Relaxed structures: amorphous Sb25Ge17Te37Se21

A learned potential made each cell by melting and quenching, and DFT then relaxed it at 0 K.

A cell of the glass, with its volume free (Ge17Sb24Se21Te36), relaxed in r2SCAN+rVV10:
98
Lattice="14.6585 0 0 0 14.6585 0 0 0 14.6585" pbc="T T T"
Sb 9.218 8.443 0.092
Te 7.324 1.099 0.158
Te 0.109 1.433 0.34
Te 1.968 4.91 0.431
Sb 3.591 7.271 0.655
Sb 12.889 9.747 0.682
Se 7.797 6.514 1.208
Te 4.27 10.6 1.168
Sb 5.763 3.128 1.491
Se 0.471 8.513 1.483
Ge 14.421 6.101 1.592
Te 10.948 13.745 1.66
Ge 3.174 14.341 1.656
Sb 9.436 1.642 2.033
Te 5.529 12.886 2.226
Te 8.685 10.444 2.293
Sb 1.626 11.124 2.563
Te 11.192 7.038 2.904
Ge 6.149 8.602 3.026
Te 4.538 6.353 3.136
Se 7.637 3.735 3.226
Te 4.21 1.616 3.314
Te 13.372 10.683 3.679
Te 11.853 3.224 3.873
Ge 2.586 4.095 4.019
Ge 9.605 8.779 4.046
Te 8.424 0.17 4.209
Te 0.483 6.156 4.331
Se 12.985 0.02 4.536
Se 2.333 9.381 4.582
Te 1.9 13.241 4.551
Ge 4.705 9.916 4.78
Sb 9.985 5.133 4.89
Se 7.697 7.559 4.899
Sb 4.981 12.593 5.051
Ge 6.853 2.239 5.173
Sb 11.644 12.408 5.18
Se 1.098 2.325 5.271
Sb 12.888 8.021 5.477
Te 7.754 11.742 5.7
Ge 11.072 1.297 5.755
Se 10.637 9.646 6.032
Sb 13.792 4.075 6.114
Sb 0.721 11.031 6.243
Te 4.033 4.747 6.351
Ge 14.375 14.631 6.668
Sb 1.963 6.952 6.985
Te 8.811 3.091 7.051
Te 11.534 5.997 7.117
Se 4.964 9.112 7.056
Sb 7.556 9.303 7.149
Te 4.453 0.785 7.276
Se 13.039 12.44 7.414
Se 14.417 8.71 7.638
Sb 2.344 2.881 7.679
Te 12.856 1.943 7.969
Se 2.407 11.873 8.125
Se 0.61 5.168 8.285
Te 9.719 14.237 8.442
Sb 6.995 13.405 8.543
Sb 10.372 11.514 8.991
Sb 7.026 4.094 9.081
Te 7.836 6.758 9.542
Te 3.395 7.926 9.642
Ge 4.307 1.086 9.825
Ge 2.346 10.361 9.935
Te 7.691 10.989 9.934
Se 11.21 8.603 10.2
Te 3.736 3.587 10.448
Sb 10.429 6.004 10.363
Te 1.867 0.168 10.515
Sb 13.664 7.827 10.537
Te 8.936 3.034 10.896
Se 0.124 10.208 10.931
Te 6.328 0.095 10.996
Ge 11.865 1.678 10.971
Te 13.217 13.9 11.132
Te 13.937 3.566 11.393
Ge 11.005 12.524 11.398
Te 3.829 11.258 11.838
Te 2.368 6.823 11.966
Se 9.41 14.085 12.283
Sb 1.868 2.329 12.478
Se 6.176 4.991 12.797
Ge 2.203 13.238 12.8
Se 10.313 6.139 12.987
Te 7.029 9.078 13.098
Ge 1.06 9.18 13.235
Se 10.807 10.917 13.24
Se 13.522 7.898 13.267
Sb 8.577 4.189 13.507
Se 11.186 1.902 13.56
Te 3.994 0.429 13.817
Sb 13.078 3.581 14.104
Ge 12.792 14.329 14.101
Ge 6.059 6.895 14.223
Sb 9.164 12.602 14.437
Te 14.574 11.899 14.468

A cell of the glass, with its volume free (Ge17Sb26Se21Te38), relaxed in r2SCAN+rVV10:
102
Lattice="14.9219 0 0 0 14.9219 0 0 0 14.9219" pbc="T T T"
Te 11.529 4.253 0.233
Se 0.335 5.958 0.17
Te 4.613 7.557 0.429
Se 2.614 14.792 0.476
Ge 14.783 8.25 0.669
Sb 8.089 6.692 0.945
Se 3.863 3.92 1.135
Ge 4.151 13.211 1.261
Te 8.061 3.172 1.398
Ge 10.839 6.539 1.356
Te 8.21 9.472 1.54
Se 0.161 2.265 1.627
Te 11.406 0.604 1.714
Sb 5.254 10.01 1.676
Sb 11.009 11.453 1.732
Ge 5.769 1.701 1.969
Te 13.716 12.257 2.102
Sb 2.612 1.762 2.531
Sb 3.039 5.991 2.503
Se 2.929 11.704 2.728
Te 6.164 13.983 2.775
Sb 10.352 2.817 3.201
Sb 13.82 0.53 3.263
Te 14.702 8.442 3.31
Sb 9.683 13.472 3.494
Se 11.348 6.09 3.645
Te 7.695 5.968 3.886
Sb 14.429 4.646 4.096
Se 11.108 10.09 4.088
Se 5.432 2.784 4.185
Ge 5.136 6.393 4.239
Ge 8.065 8.731 4.366
Se 1.83 14.403 4.581
Te 2.144 3.902 4.75
Te 5.28 9.039 4.696
Sb 13.305 11.295 4.805
Ge 3.755 12.693 4.881
Se 9.051 1.425 5.033
Sb 1.98 8.414 5.225
Te 13.01 2.499 5.273
Ge 11.756 7.88 5.344
Te 11.787 13.712 5.42
Te 8.06 11.987 5.491
Sb 5.842 0.979 5.95
Se 4.729 5.518 6.421
Te 1.879 11.044 6.369
Se 9.585 7.436 6.483
Ge 14.549 5.545 6.696
Sb 1.441 0.868 6.759
Sb 9.037 3.389 6.779
Te 0.047 8.076 7.211
Se 3.779 1.715 7.445
Sb 6.145 7.481 7.419
Se 12.324 5.199 7.608
Sb 9.918 12.536 7.598
Te 11.918 10.487 7.734
Se 6.848 2.56 7.839
Te 1.387 4.255 8.236
Se 10.472 1.892 8.449
Te 7.724 10.497 8.507
Se 4.95 12.401 8.475
Se 1.487 13.731 8.454
Ge 3.303 10.703 8.723
Sb 9.959 8.615 8.797
Te 3.983 8.151 9.048
Ge 12.495 3.216 9.287
Te 7.736 6.061 9.364
Te 12.525 14.349 9.408
Ge 12.192 6.86 9.506
Ge 3.714 14.247 9.58
Te 8.152 14.232 10.154
Ge 8.677 1.967 10.396
Ge 0.659 5.071 10.595
Te 14.667 10.975 10.565
Sb 4.521 3.722 10.693
Se 14.429 7.127 10.669
Te 11.043 4.895 10.929
Sb 14.808 13.827 10.985
Te 6.816 10.245 11.173
Te 11.075 10.427 11.295
Sb 2.444 10.452 11.355
Sb 10.81 13.605 11.734
Sb 6.556 6.765 11.824
Te 3.039 1.663 11.885
Te 3.036 13.07 12.003
Te 2.844 5.641 12.082
Te 14.353 3.277 12.163
Te 10.548 1.564 12.494
Ge 6.735 13.46 12.507
Te 6.452 4.05 12.71
Te 9.094 6.947 12.997
Sb 8.932 9.995 13.032
Ge 13.628 10.691 13.163
Sb 13.088 5.685 13.288
Se 6.347 0.773 13.633
Te 13.294 13.38 13.563
Sb 1.881 3.493 13.861
Te 8.926 12.783 14.135
Te 1.168 10.186 14.454
Se 4.914 11.67 14.513
Sb 8.698 0.81 14.596
Te 12.15 8.49 14.888

A cell of the glass, with its volume free (Ge17Sb24Se21Te36), relaxed in r2SCAN+rVV10:
98
Lattice="14.7158 0 0 0 14.7158 0 0 0 14.7158" pbc="T T T"
Se 3.097 0.146 0.032
Te 8.068 3.182 0.007
Te 9.523 13.236 0.04
Se 4.327 3.986 0.593
Te 12.232 9.905 0.571
Se 4.068 8.241 0.67
Te 7.979 9.978 0.747
Ge 2.948 12.602 0.738
Te 0.716 6.511 0.97
Se 13.012 14.327 1.044
Se 11.472 5.168 1.262
Sb 10.132 8.343 1.76
Te 6.843 0.035 1.867
Sb 12.909 3.165 1.869
Ge 6.09 8.496 1.931
Sb 11.476 12.469 2.031
Sb 3.513 6.098 2.077
Se 6.736 6.256 2.367
Sb 0.363 9.08 2.406
Te 1.298 1.226 2.725
Sb 8.961 1.707 2.74
Ge 4.615 1.015 3.094
Se 3.069 12.244 3.112
Sb 7.494 11.467 3.316
Se 14.638 4.56 3.364
Se 5.313 3.217 3.93
Se 13.144 8.257 3.878
Se 5.785 9.597 4.001
Te 9.974 10.285 4.229
Ge 1.648 13.845 4.232
Te 2.309 8.405 4.436
Te 11.549 2.949 4.506
Te 14.145 12.47 4.518
Te 9.491 14.129 4.493
Ge 7.435 2.686 4.806
Te 9.839 6.261 4.773
Sb 0.136 2.494 4.979
Te 5.313 14.101 5.269
Sb 0.102 7.138 5.611
Ge 11.313 0.705 5.806
Sb 8.442 8.493 5.906
Ge 8.045 4.837 6.039
Se 2.451 3.135 6.053
Se 6.132 6.266 6.33
Ge 12.975 13.746 6.472
Sb 2.813 14.367 6.7
Sb 7.222 0.852 6.777
Se 7.64 11.364 7.091
Te 2.36 11.642 7.188
Te 14.204 9.247 7.434
Te 13.461 4.2 7.462
Te 11.676 11.777 7.601
Se 14.567 0.101 7.915
Ge 1.333 4.122 7.905
Te 2.518 6.419 7.882
Se 10.032 8.711 7.956
Se 4.807 9.121 7.991
Te 5.572 2.727 8.165
Te 10.669 1.32 8.29
Te 9.349 4.729 8.355
Sb 9.236 12.993 8.427
Ge 6.054 7.106 8.663
Ge 6.153 10.885 8.875
Sb 12.74 7.02 9.1
Se 5.391 13.118 9.218
Sb 13.28 1.985 9.336
Sb 0.762 7.806 9.647
Sb 8.615 7.293 9.67
Sb 1.266 11.628 9.818
Se 1.462 3.038 9.978
Ge 4.834 5.201 9.983
Sb 7.672 2.949 10.093
Te 2.074 14.255 10.682
Te 12.409 9.237 10.925
Te 7.265 10.05 11.088
Sb 9.39 11.907 11.175
Ge 0.694 5.146 11.343
Se 7.002 5.115 11.339
Te 12.556 5.066 11.286
Te 3.323 10.507 11.397
Ge 4.316 12.937 11.401
Te 12.848 13.321 11.73
Te 4.743 2.016 11.817
Te 8.136 14.339 11.772
Se 3.569 6.021 12.006
Te 11.609 2.167 12.935
Ge 3.414 3.881 13.096
Sb 12.462 7.43 13.081
Sb 0.46 14.278 13.181
Te 0.613 7.826 13.251
Te 0.867 3.459 13.454
Sb 5.556 14.313 13.482
Te 9.096 7.311 13.785
Ge 11.612 14.465 13.788
Ge 10.288 4.441 13.859
Te 0.793 11.717 14.259
Sb 6.715 5.632 14.474
Te 5.117 11.48 14.617

A cell of the glass, with its volume free (Ge17Sb26Se21Te38), relaxed in r2SCAN+rVV10:
102
Lattice="14.8501 0 0 0 14.8501 0 0 0 14.8501" pbc="T T T"
Te 11.367 1.515 0.048
Te 8.272 14.081 0.025
Sb 6.257 1.215 0.135
Se 14.798 3.522 0.206
Se 7.586 6.563 0.5
Te 0.061 12.68 0.62
Sb 5.703 8.38 0.804
Sb 12.612 7.974 1.003
Te 3.871 11.222 1.693
Se 7.665 2.745 1.795
Sb 12.688 3.164 2.01
Sb 6.148 4.943 1.967
Te 10.385 10.902 2.094
Sb 11.937 13.441 2.431
Se 0.497 9.347 2.51
Sb 2.037 13.248 2.579
Sb 7.827 12.872 2.665
Se 5.69 14.564 3.017
Te 14.03 0.916 3.226
Se 7.302 9.187 3.217
Se 3.653 6.976 3.421
Te 10.461 7.061 3.546
Te 14.479 5.38 3.711
Ge 0.717 11.314 3.918
Te 9.741 14.484 4.015
Te 4.118 2.915 4.08
Sb 11.854 9.632 4.194
Sb 6.749 1.732 4.253
Te 7.548 5.225 4.389
Ge 5.322 9.827 4.519
Sb 1.315 7.419 4.762
Te 13.33 12.371 4.825
Te 11.204 3.01 4.905
Ge 8.396 7.985 5.121
Sb 12.181 5.64 5.501
Sb 4.89 5.792 5.495
Ge 13.772 2.246 5.684
Te 6.87 11.84 5.676
Se 1.859 10.619 5.911
Se 1.898 0.459 6.084
Sb 4.377 13.043 6.095
Te 9.966 10.296 6.168
Se 5.766 8.258 6.435
Te 13.521 8.386 6.757
Sb 3.645 2.249 6.86
Te 2.241 5.946 7.123
Te 5.812 0.404 7.155
Se 13.24 0.326 7.334
Te 9.753 0.846 7.604
Ge 14.801 10.725 7.64
Se 9.999 6.559 7.673
Ge 3.415 8.445 7.831
Ge 0.606 0.375 8.126
Se 13.073 4.312 8.24
Ge 11.105 8.826 8.207
Te 6.654 4.277 8.272
Te 4.316 11.488 8.512
Ge 7.149 6.982 8.717
Se 1.211 2.604 8.829
Sb 7.289 12.434 8.937
Sb 14.77 6.698 9.115
Ge 11.36 5.515 9.34
Ge 9.817 13.686 9.324
Sb 11.565 2.011 9.503
Se 0.858 13.372 9.536
Te 1.351 9.234 9.571
Se 4.738 7.462 9.69
Se 8.174 10.133 9.725
Te 11.782 11.846 9.748
Sb 4.449 4.489 10.033
Se 4.668 1.864 10.639
Sb 3.404 13.506 10.639
Ge 7.589 1.273 10.748
Se 10.193 3.976 10.677
Te 12.502 7.343 10.861
Ge 1.109 2.896 11.195
Te 7.898 6.857 11.407
Te 10.173 0.303 11.53
Te 1.386 5.474 11.479
Te 6.555 13.628 11.495
Sb 6.006 9.036 11.631
Ge 9.673 11.302 11.623
Se 13.828 1.973 11.694
Ge 13.312 12.924 11.867
Te 3.349 11.107 12.225
Ge 3.092 2.044 12.424
Te 14.229 10.34 12.391
Sb 5.731 5.104 12.683
Se 10.261 9.133 12.659
Te 7.705 2.784 13.03
Sb 13.4 5.232 13.032
Te 4.094 7.622 13.322
Te 2.466 14.623 13.344
Te 11.497 12.578 13.913
Ge 12.054 9.998 13.974
Sb 5.145 12.425 14.142
Sb 14.114 1.169 14.182
Te 7.202 10.379 14.223
Te 3.669 3.705 14.304
Te 0.081 7.164 14.448
Te 11.156 5.832 14.758
Sb 1.359 10.264 14.81

A cell of the glass, with its volume free (Ge17Sb24Se21Te36), relaxed in r2SCAN+rVV10:
98
Lattice="14.6622 0 0 0 14.6622 0 0 0 14.6622" pbc="T T T"
Ge 10.687 8.869 0.2
Se 12.046 0.228 0.358
Te 6.164 6.297 0.417
Ge 1.938 3.615 0.458
Se 6.513 13.785 0.581
Te 13.264 7.168 0.757
Sb 14.649 14.2 0.975
Sb 8.918 12.876 1.131
Sb 8.598 4.939 1.263
Se 2.764 13.263 1.315
Te 12.642 11.377 1.398
Te 5.138 9.763 1.463
Sb 0.113 9.438 1.589
Te 4.095 2.723 1.76
Ge 7.068 1.437 2.018
Ge 0.306 4.969 2.047
Te 2.323 6.749 2.197
Se 14.615 1.744 2.487
Te 9.729 7.862 2.628
Sb 5.269 12.605 2.724
Te 9.627 0.546 2.846
Te 11.462 4.007 2.923
Sb 4.733 5.286 3.044
Ge 12.14 6.727 3.27
Se 7.409 3.889 3.45
Te 7.926 11.529 3.468
Ge 3.776 9.24 3.855
Se 0.226 13.013 4.12
Se 5.772 7.823 4.435
Sb 10.835 10.23 4.387
Te 5.807 0.389 4.489
Ge 0.278 0.654 4.513
Te 0.595 4.743 4.804
Te 13.478 9.303 4.946
Ge 12.95 3.713 5.068
Sb 8.355 13.968 5.119
Se 4.644 11.21 5.22
Se 2.492 1.339 5.317
Sb 9.277 4.646 5.302
Se 3.858 4.7 5.464
Se 13.113 1.427 5.909
Ge 13.975 11.747 6.231
Te 11.341 12.662 6.182
Te 1.958 8.309 6.256
Te 9.503 8.795 6.46
Te 9.305 2.078 6.608
Sb 4.858 6.826 6.669
Sb 2.949 13.407 6.724
Se 11.984 5.032 6.849
Sb 5.902 2.944 7.203
Ge 5.84 10.195 7.168
Sb 1.412 2.591 7.373
Te 7.4 5.527 7.409
Se 7.408 12.15 7.515
Sb 0.955 6.256 8.028
Sb 9.699 11.034 8.141
Te 5.096 14.631 8.163
Sb 11.953 2.912 8.554
Sb 13.181 7.798 8.634
Ge 2.084 9.456 8.635
Te 1.079 14.551 8.564
Te 3.818 11.377 8.848
Te 3.698 3.778 8.853
Te 7.717 2.13 9.266
Te 14.317 10.296 9.253
Te 11.827 14.402 9.782
Te 14.413 3.526 10.125
Te 2.581 7.381 10.078
Sb 3.58 1.006 10.344
Te 7.907 9.492 10.297
Se 10.597 4.214 10.436
Ge 10.61 8.039 10.914
Te 6.55 5.52 11.013
Se 6.013 1.654 11.42
Sb 14.145 0.317 11.481
Sb 9.938 1.002 11.473
Te 13.409 7.294 11.469
Ge 12.635 4.797 11.558
Se 11.405 10.263 11.813
Te 3.418 13.163 11.878
Ge 9.148 10.934 12.129
Te 8.311 13.396 12.073
Se 4.458 9.054 12.21
Sb 7.122 7.779 12.696
Te 2.636 4.94 12.894
Se 14.277 12.763 12.905
Ge 12.18 1.441 12.98
Sb 5.676 3.89 13.149
Te 9.848 6.714 13.268
Ge 11.926 12.566 13.673
Se 1.317 9.28 13.838
Se 1.203 1.444 13.888
Sb 3.538 10.788 13.912
Te 12.619 3.833 13.956
Sb 3.586 0.205 14.119
Te 8.261 2.693 14.202
Ge 3.337 7.353 14.168
Se 8.397 10.21 14.295

A cell of the glass, with its volume free (Ge17Sb26Se21Te38), relaxed in r2SCAN+rVV10:
102
Lattice="14.8977 0 0 0 14.8977 0 0 0 14.8977" pbc="T T T"
Se 5.408 6.896 0.377
Te 11.106 3.978 0.501
Sb 8.42 5.483 0.545
Sb 1.344 1.905 0.716
Sb 14.817 12.659 0.775
Sb 9.898 9.142 0.947
Sb 3.031 5.793 0.964
Te 3.965 10.97 1.127
Se 6.813 2.077 1.4
Ge 8.282 0.29 1.805
Te 12.571 8.503 1.849
Te 13.545 0.737 2.049
Te 0.143 4.662 2.121
Se 11.517 12.263 2.132
Te 7.492 12.763 2.173
Sb 5.181 8.677 2.357
Te 2.419 8.139 2.745
Te 8.726 7.292 2.812
Se 4.239 4.744 3.059
Te 2.669 1.196 3.279
Te 0.794 11.648 3.467
Ge 11.813 14.202 3.457
Ge 5.666 2.526 3.609
Sb 13.186 3.131 3.623
Te 9.912 1.153 3.747
Sb 11.63 6.793 3.926
Sb 12.952 11.016 3.995
Sb 2.079 3.928 4.502
Te 7.607 4.115 4.649
Sb 0.552 14.607 4.673
Te 5.601 14.736 5.005
Se 5.321 10.653 5.075
Te 14.117 7.603 5.351
Te 10.333 8.826 5.436
Se 12.606 13.33 5.504
Se 5.081 7.07 5.559
Sb 2.083 7.06 5.737
Te 14.565 2.291 5.957
Te 9.014 12.666 5.951
Ge 8.69 0.459 6.132
Ge 6.431 12.541 6.108
Te 10.783 4.472 6.246
Ge 5.938 4.926 6.49
Ge 2.175 10.092 6.495
Te 2.401 13.62 6.704
Te 3.888 3.344 6.835
Ge 5.464 9.071 6.888
Ge 8.881 6.624 7.116
Sb 12.455 9.756 7.18
Sb 13.429 5.32 7.3
Ge 4.67 0.453 7.536
Te 10.983 0.579 7.68
Te 7.78 9.346 7.938
Se 0.29 10.629 8.151
Se 3.736 9.553 8.422
Ge 10.399 3.012 8.519
Se 7.043 5.316 8.513
Te 1.389 6.015 8.474
Ge 12.375 7.426 8.594
Te 5.624 12.773 8.587
Te 7.262 1.659 8.847
Sb 1.31 1.662 9.113
Te 10.872 11.251 9.07
Ge 1.401 12.733 9.078
Sb 8.334 13.852 9.205
Se 10.134 6.949 9.28
Se 12.86 3.558 9.456
Te 14.25 14.561 9.46
Sb 1.126 8.433 10.133
Sb 4.353 6.519 10.152
Se 4.907 4.016 10.728
Sb 7.232 10.014 10.692
Te 13.371 7.777 10.968
Te 3.258 0.622 11.057
Sb 0.521 3.711 11.132
Sb 10.885 4.257 11.14
Sb 10.078 9.576 11.219
Sb 6.378 1.31 11.527
Te 6.55 7.486 11.779
Se 7.83 14.089 11.787
Se 11.216 1.768 11.917
Te 4.177 11.428 11.853
Ge 3.035 3.137 11.951
Te 1.428 11.231 12.009
Sb 12.635 11.992 12.018
Te 2.494 6.937 12.276
Ge 0.482 14.641 12.351
Te 7.903 3.646 12.761
Se 10.159 11.736 12.766
Se 14.697 2.096 13.063
Te 12.486 5.394 13.446
Ge 4.841 9.14 13.464
Se 13.215 13.947 13.606
Ge 9.838 2.208 13.754
Te 13.117 9.867 13.851
Se 9.42 7.369 13.966
Se 7.106 10.325 13.954
Te 3.796 2.977 14.499
Sb 0.957 10.144 14.587
Sb 5.906 12.518 14.633
Se 9.644 0.066 14.767
Te 2.197 14.126 14.782
